Relaxed structures from a DFT study of interstitial H in amorphous In-Ga-Zn oxide (In:Ga:Zn = 2:3:1)

They can include metastable forms and reference structures, such as a clean host or a free molecule. Learned potentials proposed many of the starting structures, and made any amorphous part.

A periodic cell (Ga36HIn24O102Zn12, charge +1), relaxed in HSE06:
175
Lattice="12.9451 0 0 0 12.9451 0 0 0 12.9451" pbc="T T T"
Ga 3.47 9.196 0.014
In 0.008 3.422 0.176
In 2.852 5.687 0.244
O 0.297 1.271 0.342
O 11.942 5.258 0.328
O 10.248 9.2 0.288
O 5.679 0.023 0.497
O 7.05 3.452 0.45
O 0.729 11.524 0.493
In 7.761 0.28 0.625
Ga 12.773 6.868 0.593
O 9.377 1.762 0.924
Zn 5.263 3.331 0.911
O 6.514 6.45 0.92
O 1.738 4.056 1.047
O 0.049 9.211 1.386
In 1.935 0.712 1.506
O 1.482 6.902 1.476
O 6.845 9.381 1.451
In 11.239 1.067 1.703
O 3.924 2.165 1.652
O 4.217 4.842 1.65
In 8.018 7.706 1.689
Ga 8.179 2.877 1.88
O 3.159 9.422 1.867
O 11.847 3.019 2.036
O 8.92 4.719 1.976
Ga 10.992 8.889 1.953
O 8.413 11.848 2.043
O 11.639 7.125 2.082
In 10.98 5.076 2.25
Ga 12.925 11.124 2.18
O 7.055 1.467 2.304
Ga 2.867 3.566 2.43
In 5.186 0.61 2.485
Ga 1.518 8.641 2.48
O 11.178 10.665 2.499
Zn 5.505 5.912 2.74
Ga 7.121 10.699 2.69
O 12.877 12.926 2.733
O 3.162 12.57 2.806
O 9.469 8.419 2.938
Ga 3.735 10.776 3.028
O 5.479 11.434 3.094
O 1.823 2.095 3.237
Zn 0.907 5.915 3.282
O 1.165 10.354 3.352
O 6.418 4.257 3.576
O 7.295 6.751 3.595
O 10.508 0.656 3.65
Zn 0.08 2.994 3.66
In 9.765 11.633 3.671
O 2.342 4.732 3.811
Ga 8.165 5.088 3.764
O 8.665 3.061 3.884
O 12.328 4.838 3.883
O 1.153 7.687 4.02
H 7.817 2.736 4.215
O 8.182 10.439 4.217
O 4.875 1.629 4.402
O 4.614 6.557 4.41
O 9.774 5.846 4.485
Ga 12.442 0.047 4.588
Ga 9.66 7.726 4.613
In 2.817 0.858 4.742
O 3.343 10.228 4.783
Ga 5.507 3.347 4.857
Ga 3.309 5.525 5.147
Ga 1.564 10.692 5.108
O 12.506 1.803 5.176
O 11.198 8.617 5.183
In 9.707 1.666 5.257
O 11.271 11.709 5.251
O 1.193 12.473 5.293
Ga 0.037 8.03 5.422
O 8.015 0.399 5.464
O 5.932 9.226 5.456
In 6.182 7.176 5.59
O 4.221 4.104 5.89
In 11.343 5.022 5.851
Ga 7.593 9.956 5.861
O 8.374 8.067 5.959
Ga 4.736 10.631 5.987
O 4.104 12.525 5.958
In 5.967 0.714 6.15
O 6.691 2.795 6.173
O 10.176 3.35 6.292
O 0.606 9.626 6.264
O 12.686 6.56 6.396
O 6.466 11.462 6.455
O 2.341 1.895 6.591
O 2.474 6.289 6.598
In 11.388 10.2 6.644
Ga 0.527 2.297 6.707
O 7.349 5.546 6.653
O 0.16 4.07 6.755
O 9.03 10.67 7.036
Ga 8.418 12.498 7.073
O 9.889 0.71 7.3
Ga 8.564 6.743 7.366
Ga 0.993 5.542 7.532
O 10.242 6.078 7.501
Zn 3.167 0.324 7.634
Zn 3.587 3.323 7.625
Ga 6.752 4.01 7.568
O 5.475 7.363 7.69
O 4.349 10.274 7.8
O 4.847 1.414 7.859
Zn 3.677 6.909 7.918
O 12.859 1.415 8.179
In 9.937 2.708 8.218
O 11.065 8.787 8.294
O 7.238 0.005 8.44
Zn 5.824 11.411 8.395
O 11.883 11.353 8.46
O 2.187 11.918 8.537
O 5.209 4.341 8.556
O 2.266 4.521 8.669
Ga 11.359 6.89 8.72
In 2.495 9.915 8.687
Zn 0.464 12.582 8.745
O 7.99 3.227 8.768
O 8.15 7.763 8.811
Zn 10.598 12.752 8.918
O 0.189 6.464 8.985
In 9.031 9.642 8.996
O 11.287 3.986 9.201
In 6.181 8.318 9.331
O 3.064 8.015 9.359
O 7.01 10.261 9.415
O 0.669 9.343 9.532
Ga 4.974 1.368 9.691
Ga 11.902 9.917 9.718
O 3.187 1.71 9.796
O 10.501 1.434 9.903
In 12.424 2.363 9.981
O 9.504 11.545 9.982
Ga 5.244 4.41 10.391
In 7.572 12.302 10.393
Ga 2.159 4.437 10.48
O 10.672 6.424 10.498
In 1.284 7.585 10.479
O 5.35 12.668 10.498
Ga 7.755 2.744 10.57
O 0.472 0.405 10.681
O 5.914 2.671 10.651
O 10.282 9.203 10.662
Ga 10.614 4.603 10.813
Ga 2.083 1.295 11.136
O 1.176 2.99 11.152
O 6.323 5.637 11.218
O 8.886 4.045 11.267
O 8.133 1.146 11.427
O 3.751 4.476 11.42
O 6.302 8.45 11.386
O 12.19 10.833 11.433
O 1.501 5.834 11.539
O 11.392 3.123 11.758
Zn 10.057 1.604 11.885
Ga 10.424 7.771 11.878
O 1.937 9.131 11.985
O 12.432 7.942 12.051
In 10.007 10.912 12.078
Ga 4.522 12.375 12.186
Ga 12.726 12.609 12.243
Ga 5.694 7.013 12.298
O 7.916 11.4 12.265
O 4.584 10.543 12.431
O 2.913 0.335 12.464
Ga 0.315 9.739 12.544
Zn 6.53 10.016 12.564
In 7.93 5.195 12.733
O 3.993 7.422 12.774
O 10.921 12.823 12.756
O 9.105 6.884 12.905

A periodic cell (Ga36HIn24O102Zn12, charge +1), relaxed in r2SCAN:
175
Lattice="12.9451 0 0 0 12.9451 0 0 0 12.9451" pbc="T T T"
Ga 3.474 9.238 0.06
Zn 4.7 3.298 0.2
In 12.941 3.455 0.208
O 0.286 1.296 0.333
O 10.253 9.204 0.323
O 5.69 0.178 0.406
O 11.927 5.297 0.387
In 2.803 5.815 0.389
O 0.73 11.556 0.545
In 7.785 0.292 0.631
O 6.674 3.545 0.642
Ga 12.705 6.926 0.695
O 9.364 1.825 0.926
O 6.5 6.477 0.923
O 1.737 4.09 1.051
O 0.028 9.236 1.439
O 6.848 9.378 1.448
In 1.936 0.724 1.487
O 3.823 2.136 1.495
H 6.369 3.947 1.482
O 4.218 4.813 1.596
O 1.435 6.953 1.565
In 8.042 7.703 1.712
In 11.217 1.088 1.759
O 8.849 4.77 1.811
O 3.134 9.472 1.909
Ga 10.973 8.955 2.008
O 8.47 11.835 2.016
Ga 8.275 2.836 2.103
O 11.853 3.044 2.062
O 11.574 7.164 2.165
Ga 12.905 11.181 2.239
In 10.929 5.066 2.331
In 5.19 0.703 2.413
O 7.142 1.417 2.378
Ga 2.892 3.569 2.419
O 11.147 10.746 2.509
Ga 1.502 8.7 2.561
Zn 5.504 5.912 2.696
Ga 7.152 10.712 2.672
O 12.862 0.04 2.784
O 3.169 12.598 2.813
O 9.438 8.52 2.988
Ga 3.786 10.824 3.035
O 5.516 11.496 3.03
O 1.851 2.121 3.233
O 6.453 4.231 3.439
Zn 0.919 5.941 3.364
O 1.087 10.37 3.446
O 7.315 6.725 3.61
O 10.479 0.735 3.739
Zn 0.113 3.021 3.664
In 9.745 11.706 3.74
O 8.958 3.31 3.776
O 2.364 4.728 3.811
Ga 8.204 5.07 3.782
O 12.366 4.853 3.928
O 1.198 7.708 4.095
O 8.154 10.498 4.245
O 4.61 6.571 4.333
O 4.88 1.647 4.36
O 9.851 5.907 4.427
Ga 9.725 7.769 4.626
Ga 12.393 0.129 4.651
In 2.812 0.88 4.743
Ga 5.639 3.323 4.779
O 3.362 10.258 4.783
Ga 3.361 5.507 5.132
In 9.357 1.852 5.17
O 12.603 1.875 5.191
O 11.275 8.671 5.203
Ga 1.59 10.756 5.165
O 11.305 11.708 5.276
O 1.183 12.527 5.336
O 7.979 0.312 5.444
Ga 0.106 8.071 5.508
O 5.943 9.208 5.455
In 6.164 7.149 5.573
O 4.383 4.133 5.856
In 11.355 5.034 5.868
Ga 7.603 9.946 5.881
O 8.426 8.096 5.959
Ga 4.75 10.602 6.014
O 4.098 12.529 5.981
In 5.957 0.689 6.115
O 6.811 2.764 6.121
O 10.176 3.372 6.287
O 0.77 9.629 6.409
O 12.687 6.601 6.47
O 6.45 11.437 6.509
O 2.395 1.962 6.613
O 7.406 5.537 6.579
O 2.492 6.241 6.575
Ga 0.568 2.33 6.734
In 11.342 10.223 6.694
O 0.17 4.095 6.872
O 9.039 10.673 7.063
Ga 8.421 12.504 7.103
O 9.878 0.703 7.307
Ga 8.559 6.772 7.367
Ga 6.819 4.008 7.503
O 10.233 6.087 7.517
Zn 3.687 3.317 7.557
Ga 1.021 5.584 7.559
O 5.41 7.25 7.645
Zn 3.148 0.351 7.657
O 4.867 1.48 7.816
O 4.374 10.191 7.829
Zn 3.689 6.573 8.063
O 12.875 1.422 8.188
In 10.005 2.679 8.184
O 11.055 8.772 8.321
O 7.221 0.057 8.45
In 2.367 9.796 8.425
Zn 5.755 11.469 8.434
O 2.158 11.858 8.406
O 5.284 4.345 8.525
O 11.875 11.352 8.493
O 8.043 3.244 8.733
O 2.499 4.672 8.732
Ga 11.381 6.875 8.733
Zn 0.471 12.57 8.728
O 8.028 7.79 8.775
Zn 10.584 12.752 8.933
In 8.989 9.616 9.037
O 0.209 6.43 9.051
O 11.28 4.005 9.219
In 5.999 8.42 9.214
O 3.057 7.963 9.287
O 6.973 10.303 9.414
Ga 4.997 1.353 9.645
O 0.656 9.331 9.562
O 3.182 1.629 9.726
Ga 11.889 9.909 9.755
O 10.503 1.435 9.928
In 12.432 2.377 9.996
O 9.502 11.538 10.001
Ga 5.333 4.383 10.35
In 7.566 12.288 10.396
O 5.331 12.637 10.443
Ga 7.816 2.685 10.489
Ga 2.275 4.396 10.534
O 10.653 6.425 10.51
In 1.331 7.596 10.514
O 5.963 2.626 10.643
O 0.455 0.387 10.672
O 10.271 9.203 10.692
Ga 10.581 4.607 10.829
Ga 2.078 1.256 11.092
O 1.22 2.984 11.134
O 8.852 3.995 11.329
O 6.322 5.612 11.255
O 6.227 8.473 11.312
O 8.153 1.135 11.439
O 3.89 4.193 11.511
O 1.691 5.832 11.543
O 12.187 10.838 11.475
O 11.398 3.149 11.774
Zn 10.076 1.618 11.911
Ga 10.423 7.771 11.902
O 1.935 9.126 12.045
O 12.44 7.937 12.087
In 9.996 10.922 12.123
Ga 4.534 12.383 12.163
Ga 5.705 7.042 12.284
O 7.889 11.391 12.279
Ga 12.716 12.621 12.266
O 2.907 0.305 12.419
Zn 6.539 9.977 12.547
O 4.611 10.575 12.507
Ga 0.311 9.749 12.593
In 7.923 5.173 12.786
O 4.011 7.463 12.821
O 10.904 12.848 12.783
O 9.057 6.924 12.869

A periodic cell (Ga36HIn24O102Zn12, charge +1), relaxed in HSE06:
175
Lattice="12.9451 0 0 0 12.9451 0 0 0 12.9451" pbc="T T T"
Ga 3.463 9.23 0.047
Zn 4.701 3.333 0.217
In 12.935 3.439 0.213
O 10.249 9.212 0.303
O 5.687 0.13 0.431
O 0.304 1.287 0.35
O 11.952 5.286 0.403
In 2.778 5.812 0.369
O 0.712 11.535 0.532
In 7.777 0.283 0.628
O 6.675 3.574 0.645
Ga 12.698 6.931 0.693
O 9.363 1.8 0.927
O 6.51 6.464 0.947
O 1.728 4.089 1.048
O 0.017 9.218 1.419
In 1.963 0.757 1.481
O 3.827 2.151 1.502
H 6.392 3.956 1.498
O 1.429 6.951 1.547
O 6.85 9.381 1.473
O 4.195 4.837 1.59
In 8.033 7.708 1.713
In 11.204 1.079 1.768
O 8.869 4.742 1.81
O 3.131 9.471 1.891
Ga 10.958 8.945 1.988
O 8.448 11.845 2.027
Ga 8.292 2.816 2.102
O 11.839 3.028 2.053
O 11.552 7.16 2.145
Ga 12.896 11.181 2.22
O 7.122 1.43 2.335
In 10.94 5.065 2.312
In 5.188 0.705 2.416
Ga 2.884 3.585 2.416
Ga 1.494 8.7 2.535
O 11.149 10.723 2.509
Zn 5.495 5.901 2.719
Ga 7.137 10.724 2.688
O 12.827 0.03 2.781
O 3.164 12.61 2.796
O 9.43 8.508 2.978
Ga 3.763 10.831 3.018
O 5.496 11.495 3.03
O 1.853 2.13 3.231
Zn 0.927 5.94 3.37
O 1.105 10.383 3.396
O 6.443 4.236 3.452
O 7.339 6.717 3.611
O 10.447 0.723 3.732
Zn 0.094 3.002 3.659
In 9.753 11.69 3.719
O 8.924 3.286 3.785
O 2.389 4.752 3.811
Ga 8.211 5.055 3.761
O 12.36 4.846 3.901
O 1.171 7.723 4.069
O 8.159 10.507 4.243
O 4.884 1.646 4.351
O 9.846 5.891 4.429
O 4.647 6.558 4.39
Ga 12.396 0.111 4.647
Ga 9.699 7.751 4.615
In 2.805 0.883 4.731
Ga 5.634 3.318 4.788
O 3.344 10.265 4.762
Ga 1.566 10.739 5.13
In 9.365 1.843 5.172
O 12.602 1.852 5.187
Ga 3.384 5.489 5.154
O 11.233 8.643 5.213
O 11.288 11.707 5.268
O 1.185 12.511 5.314
O 5.936 9.221 5.438
O 7.955 0.348 5.475
Ga 0.067 8.058 5.48
In 6.224 7.175 5.563
O 4.357 4.093 5.86
In 11.373 5.026 5.854
Ga 7.587 9.967 5.872
O 4.091 12.545 5.943
O 8.398 8.081 5.959
Ga 4.729 10.621 5.983
In 5.939 0.698 6.124
O 6.781 2.769 6.144
O 10.196 3.356 6.281
O 0.666 9.651 6.331
O 12.73 6.57 6.429
O 6.433 11.444 6.485
O 2.379 1.936 6.597
O 7.394 5.546 6.625
O 2.527 6.231 6.607
Ga 0.563 2.324 6.729
In 11.39 10.22 6.672
O 0.174 4.089 6.828
O 9.02 10.676 7.055
Ga 8.412 12.508 7.103
O 9.863 0.706 7.317
Ga 8.591 6.754 7.36
Ga 6.809 4.002 7.525
O 10.27 6.093 7.493
Zn 3.156 0.338 7.623
Zn 3.65 3.33 7.587
Ga 1.038 5.545 7.574
O 5.508 7.358 7.681
O 4.857 1.436 7.84
O 4.31 10.271 7.779
Zn 3.703 6.928 7.911
O 12.867 1.446 8.197
In 10.01 2.678 8.178
O 11.077 8.787 8.311
Zn 5.794 11.388 8.413
O 7.218 0.003 8.464
O 5.281 4.333 8.54
O 11.873 11.359 8.486
O 2.165 11.934 8.517
In 2.425 9.912 8.602
O 8.055 3.234 8.735
O 2.369 4.525 8.718
Ga 11.381 6.885 8.733
Zn 0.445 12.6 8.748
O 8.168 7.751 8.818
Zn 10.574 12.758 8.934
O 0.21 6.453 9.025
In 9.037 9.638 9.005
O 11.272 3.995 9.221
O 3.046 8.037 9.322
In 6.198 8.301 9.335
O 7.007 10.248 9.418
O 0.662 9.346 9.57
Ga 4.996 1.341 9.667
Ga 11.897 9.923 9.748
O 3.209 1.692 9.8
O 10.514 1.444 9.925
In 12.431 2.389 10.004
O 9.502 11.539 10.004
Ga 5.329 4.376 10.357
In 7.565 12.278 10.403
Ga 7.822 2.684 10.491
Ga 2.268 4.359 10.526
O 10.661 6.42 10.508
In 1.313 7.588 10.498
O 5.343 12.636 10.473
O 5.976 2.628 10.639
O 0.449 0.401 10.691
O 10.284 9.207 10.677
Ga 10.571 4.602 10.82
Ga 2.075 1.255 11.109
O 1.199 2.975 11.167
O 8.842 4.01 11.326
O 6.309 5.622 11.257
O 8.158 1.13 11.433
O 6.288 8.44 11.39
O 3.885 4.2 11.508
O 1.715 5.833 11.506
O 12.183 10.841 11.467
O 11.39 3.158 11.776
Zn 10.082 1.606 11.907
Ga 10.415 7.775 11.889
O 1.926 9.122 12.031
O 12.432 7.928 12.08
In 10.005 10.923 12.104
Ga 4.532 12.371 12.172
Ga 5.693 7.017 12.328
O 7.905 11.393 12.277
Ga 12.718 12.623 12.276
O 2.905 0.292 12.429
O 4.605 10.555 12.477
Ga 0.302 9.743 12.58
Zn 6.542 9.993 12.583
In 7.932 5.177 12.792
O 4.002 7.456 12.824
O 10.912 12.843 12.789
O 9.058 6.924 12.878

A periodic cell (Ga36HIn24O102Zn12, charge -1), relaxed in r2SCAN:
175
Lattice="12.9451 0 0 0 12.9451 0 0 0 12.9451" pbc="T T T"
Ga 3.445 9.218 0.012
In 12.895 3.463 0.174
In 2.795 5.697 0.242
O 0.27 1.313 0.327
O 10.227 9.221 0.341
O 7.063 3.388 0.437
O 11.888 5.297 0.378
O 5.656 0.027 0.546
O 0.713 11.582 0.549
Ga 12.723 6.898 0.636
In 7.754 0.282 0.663
O 9.364 1.821 0.94
Zn 5.281 3.333 0.925
O 6.477 6.431 0.897
O 1.713 4.042 1.035
O 0.017 9.262 1.419
In 1.89 0.699 1.514
O 1.454 6.931 1.493
O 6.831 9.351 1.48
O 4.19 4.842 1.603
O 3.953 2.175 1.671
In 8.056 7.676 1.677
In 11.166 1.116 1.789
O 8.873 4.926 1.825
O 3.121 9.458 1.861
Ga 8.15 2.902 1.985
Ga 10.961 8.932 2.021
O 11.851 3.055 2.056
O 11.624 7.17 2.142
O 8.426 11.822 2.063
Ga 12.869 11.176 2.231
In 10.918 5.087 2.333
O 7.101 1.415 2.38
Ga 2.868 3.565 2.414
In 5.198 0.625 2.538
Ga 1.495 8.684 2.497
O 11.124 10.721 2.548
Zn 5.499 5.905 2.673
Ga 7.137 10.663 2.718
O 12.82 0.038 2.773
O 3.157 12.574 2.815
O 9.455 8.439 3.008
Ga 3.75 10.794 3.002
O 5.495 11.419 3.129
O 1.833 2.092 3.219
Zn 0.905 5.954 3.319
O 6.4 4.198 3.43
O 1.086 10.375 3.407
O 7.288 6.743 3.477
Zn 0.115 3.044 3.654
O 8.892 3.3 3.686
Ga 8.163 5.08 3.716
O 10.46 0.733 3.774
O 2.304 4.7 3.811
In 9.719 11.703 3.769
O 12.348 4.867 3.906
O 1.202 7.726 4.037
O 4.522 6.609 4.246
O 8.181 10.409 4.254
O 4.907 1.622 4.454
O 9.801 5.873 4.462
Ga 12.365 0.147 4.646
Ga 9.706 7.728 4.685
O 3.321 10.224 4.737
In 2.811 0.898 4.771
Ga 5.66 3.334 4.848
In 9.278 1.892 5.146
Ga 3.358 5.499 5.088
Ga 1.57 10.768 5.127
O 12.62 1.884 5.17
O 11.262 8.668 5.208
O 11.292 11.72 5.292
O 1.164 12.531 5.31
O 7.945 0.292 5.424
Ga 0.102 8.082 5.448
O 5.912 9.122 5.385
In 6.174 7.092 5.453
O 4.309 4.095 5.834
H 6.954 5.529 5.798
In 11.359 5.018 5.871
Ga 7.573 9.849 5.871
Ga 4.724 10.567 5.918
O 8.389 7.986 6.032
O 4.065 12.51 5.987
In 5.937 0.654 6.201
O 6.797 2.753 6.213
O 10.199 3.323 6.293
O 12.824 6.552 6.317
O 0.745 9.646 6.374
O 6.417 11.336 6.392
O 2.368 1.95 6.627
O 2.577 6.259 6.578
Ga 0.539 2.335 6.738
In 11.37 10.23 6.694
O 0.156 4.098 6.838
O 9.031 10.645 7.024
Ga 8.427 12.477 7.071
O 9.782 0.757 7.331
O 10.402 6.3 7.353
Ga 1.052 5.587 7.51
Ga 8.598 6.614 7.498
Zn 3.598 3.351 7.57
Zn 3.144 0.348 7.687
O 5.611 7.205 7.743
O 4.28 10.163 7.697
Ga 6.769 3.751 7.802
O 4.843 1.447 7.884
O 8.134 4.92 7.859
Zn 3.784 6.857 7.911
O 12.867 1.422 8.188
In 9.694 2.819 8.224
O 11.087 8.846 8.339
Zn 5.781 11.232 8.328
In 2.329 9.829 8.4
O 2.134 11.877 8.437
O 7.116 12.778 8.367
O 11.844 11.415 8.496
O 5.159 4.229 8.601
O 2.288 4.555 8.662
Ga 11.396 6.943 8.731
Zn 0.46 12.6 8.776
O 7.74 2.568 8.943
O 8.245 7.754 8.883
Zn 10.544 12.828 8.915
O 0.217 6.496 8.972
In 9.022 9.669 9.005
O 11.161 4.03 9.152
O 2.985 7.988 9.243
In 6.26 8.177 9.406
O 6.969 10.196 9.438
O 0.636 9.391 9.565
Ga 4.926 1.381 9.724
O 3.108 1.606 9.761
Ga 11.878 9.983 9.762
O 10.449 1.468 9.948
In 12.337 2.415 9.935
O 9.458 11.586 9.984
Ga 5.176 4.402 10.432
In 7.495 12.28 10.38
Ga 2.087 4.483 10.464
O 10.673 6.463 10.483
In 1.286 7.629 10.485
O 5.322 12.691 10.544
O 0.418 0.409 10.691
O 10.265 9.258 10.699
O 5.764 2.654 10.84
Ga 7.63 2.66 10.784
Ga 10.52 4.64 10.776
Ga 2.013 1.314 11.147
O 1.116 3.017 11.115
O 8.786 4.064 11.209
O 6.265 5.668 11.178
O 3.666 4.51 11.428
O 6.282 8.455 11.446
O 1.416 5.857 11.547
O 12.165 10.873 11.484
O 8.093 1.057 11.55
O 11.33 3.197 11.745
Zn 10.044 1.614 11.912
Ga 10.412 7.81 11.883
O 1.9 9.156 12.01
O 12.403 7.977 12.08
In 9.957 10.941 12.125
Ga 4.498 12.409 12.224
Ga 5.646 7.004 12.314
O 7.863 11.373 12.277
Ga 12.681 12.649 12.278
O 2.882 0.371 12.479
O 4.568 10.57 12.477
Ga 0.284 9.77 12.581
Zn 6.504 10.011 12.61
In 7.926 5.194 12.759
O 9.029 6.961 12.8
O 3.937 7.439 12.753
O 10.875 12.844 12.803

A periodic cell (Ga36HIn24O102Zn12, charge -1), relaxed in HSE06:
175
Lattice="12.9451 0 0 0 12.9451 0 0 0 12.9451" pbc="T T T"
Ga 3.446 9.204 0.009
In 12.901 3.438 0.174
In 2.789 5.692 0.231
O 0.359 1.31 0.304
O 10.24 9.224 0.327
O 11.929 5.278 0.394
O 7.059 3.413 0.478
O 0.708 11.557 0.537
O 5.657 0.005 0.556
Ga 12.73 6.897 0.635
In 7.746 0.27 0.667
Zn 5.271 3.336 0.941
O 6.486 6.436 0.899
O 9.348 1.797 0.951
O 1.719 4.033 1.018
O 0.021 9.241 1.409
In 1.964 0.753 1.498
O 1.457 6.923 1.481
O 6.854 9.359 1.484
O 4.178 4.842 1.601
O 3.934 2.168 1.675
In 8.052 7.679 1.678
In 11.132 1.097 1.813
O 8.896 4.928 1.83
O 3.133 9.45 1.857
Ga 8.138 2.885 1.985
O 11.846 3.018 2.035
Ga 10.965 8.919 2.004
O 11.615 7.157 2.126
O 8.427 11.83 2.074
Ga 12.884 11.18 2.219
In 10.928 5.075 2.301
O 7.077 1.407 2.365
Ga 2.857 3.583 2.414
In 5.192 0.615 2.542
Ga 1.5 8.678 2.477
O 11.147 10.697 2.545
Zn 5.492 5.911 2.677
Ga 7.134 10.674 2.72
O 12.781 0.034 2.767
O 3.16 12.58 2.808
O 9.456 8.438 2.994
Ga 3.735 10.792 3.007
O 5.485 11.414 3.118
O 1.837 2.101 3.225
Zn 0.879 5.955 3.331
O 6.39 4.219 3.45
O 1.126 10.389 3.368
O 7.294 6.748 3.474
Zn 0.093 3.02 3.647
O 8.86 3.289 3.679
Ga 8.165 5.083 3.698
O 10.423 0.71 3.781
O 2.3 4.724 3.803
In 9.746 11.664 3.751
O 12.317 4.845 3.886
O 1.164 7.738 4.014
O 4.509 6.63 4.244
O 8.178 10.43 4.259
O 4.894 1.634 4.444
O 9.777 5.87 4.481
Ga 12.37 0.129 4.644
Ga 9.685 7.725 4.672
O 3.321 10.237 4.748
In 2.804 0.9 4.766
Ga 5.635 3.352 4.853
In 9.265 1.89 5.125
Ga 3.347 5.521 5.087
Ga 1.557 10.752 5.109
O 12.618 1.863 5.171
O 11.228 8.66 5.215
O 11.294 11.705 5.281
O 1.17 12.519 5.288
In 6.158 7.122 5.438
Ga 0.065 8.08 5.428
O 5.911 9.146 5.412
O 7.914 0.343 5.473
O 4.273 4.102 5.822
H 6.876 5.564 5.83
In 11.338 5.011 5.866
Ga 7.574 9.87 5.878
Ga 4.719 10.592 5.934
O 8.381 8.002 6.021
O 4.066 12.526 5.969
In 5.917 0.681 6.194
O 6.751 2.773 6.221
O 10.186 3.303 6.282
O 12.822 6.53 6.268
O 0.675 9.654 6.318
O 6.418 11.36 6.409
O 2.36 1.944 6.619
O 2.572 6.272 6.586
Ga 0.534 2.336 6.735
In 11.388 10.227 6.688
O 0.142 4.096 6.822
O 9.018 10.655 7.035
Ga 8.409 12.484 7.085
O 9.796 0.724 7.345
O 10.406 6.301 7.352
Ga 1.037 5.588 7.492
Ga 8.604 6.646 7.473
Zn 3.589 3.372 7.571
Zn 3.146 0.348 7.671
O 4.277 10.213 7.716
Ga 6.78 3.777 7.794
O 8.098 4.977 7.818
O 5.592 7.257 7.772
O 4.846 1.4 7.902
Zn 3.763 6.932 7.904
O 12.876 1.437 8.197
In 9.737 2.752 8.207
O 11.092 8.855 8.337
Zn 5.809 11.241 8.346
O 7.145 12.777 8.414
In 2.387 9.884 8.525
O 11.851 11.406 8.495
O 2.136 11.901 8.468
O 5.167 4.205 8.611
O 2.263 4.549 8.653
Ga 11.383 6.952 8.733
Zn 0.449 12.61 8.786
O 7.788 2.609 8.92
O 0.209 6.519 8.943
O 8.269 7.775 8.87
Zn 10.543 12.804 8.932
In 9.034 9.681 9.005
O 11.149 3.993 9.151
O 2.98 8.02 9.275
In 6.301 8.176 9.418
O 6.987 10.191 9.454
O 0.642 9.397 9.576
Ga 4.93 1.368 9.738
O 3.127 1.634 9.8
Ga 11.882 9.982 9.762
In 12.343 2.408 9.946
O 10.472 1.449 9.96
O 9.469 11.571 10.01
Ga 5.186 4.383 10.437
In 7.511 12.271 10.404
Ga 2.097 4.469 10.454
O 10.677 6.445 10.481
In 1.272 7.624 10.475
O 5.337 12.683 10.558
O 0.426 0.406 10.7
O 10.275 9.247 10.692
O 5.8 2.644 10.822
Ga 7.658 2.65 10.752
Ga 10.508 4.622 10.759
O 1.112 3.017 11.104
Ga 2.014 1.313 11.163
O 8.787 4.055 11.232
O 6.265 5.641 11.203
O 3.671 4.497 11.419
O 6.288 8.433 11.447
O 1.444 5.861 11.52
O 12.162 10.87 11.483
O 8.102 1.058 11.551
O 11.336 3.198 11.745
Zn 10.053 1.607 11.924
Ga 10.412 7.804 11.877
O 1.9 9.146 12.008
O 12.401 7.962 12.077
In 9.977 10.937 12.121
Ga 4.511 12.388 12.226
Ga 5.647 6.989 12.316
O 7.886 11.37 12.287
Ga 12.704 12.651 12.293
O 2.904 0.355 12.472
O 4.572 10.549 12.461
Ga 0.284 9.764 12.576
Zn 6.515 9.997 12.609
In 7.93 5.192 12.772
O 9.034 6.956 12.808
O 3.943 7.425 12.759
O 10.905 12.849 12.824
